Relaxed structures: KTi2CP

Biaxial strain was applied to KTi2CP in the (110) plane. Positive strain is tensile. Indices refer to the conventional cell of the ordered crystal (P4mm). The atoms and the rest of the lattice relaxed, so that the only stress is the imposed one.

KTi2CP (P4mm), -0.75% biaxial strain in the (110) plane, relaxed in PBEsol:
{"group": "Cmm2", "cell": {"a": 5.656, "b": 5.714, "c": 6.563}, "sites": [["C", "2b", 0, 0.5, 0.3597], ["K", "2b", 0, 0.5, 0.9283], ["P", "2a", 0, 0, 0.6512], ["Ti", "4c", 0.25, 0.25, 0.4392]]}

KTi2CP (P4mm), -1.5% biaxial strain in the (110) plane, relaxed in PBEsol:
{"group": "Cmm2", "cell": {"a": 5.613, "b": 5.73, "c": 6.513}, "sites": [["C", "2b", 0, 0.5, 0.3587], ["K", "2b", 0, 0.5, 0.9278], ["P", "2a", 0, 0, 0.6532], ["Ti", "4c", 0.25, 0.25, 0.4389]]}

KTi2CP (P4mm), -2.25% biaxial strain in the (110) plane, relaxed in PBEsol:
{"group": "Cmm2", "cell": {"a": 5.571, "b": 5.747, "c": 6.464}, "sites": [["C", "2b", 0, 0.5, 0.3577], ["K", "2b", 0, 0.5, 0.9273], ["P", "2a", 0, 0, 0.655], ["Ti", "4c", 0.25, 0.25, 0.4387]]}

KTi2CP (P4mm), -2.25% biaxial strain in the (110) plane, other dimensions held, relaxed in PBEsol:
{"group": "Cmm2", "cell": {"a": 5.571, "b": 5.699, "c": 6.464}, "sites": [["C", "2b", 0, 0.5, 0.3564], ["K", "2b", 0, 0.5, 0.9274], ["P", "2a", 0, 0, 0.6564], ["Ti", "4c", 0.25, 0.25, 0.4386]]}
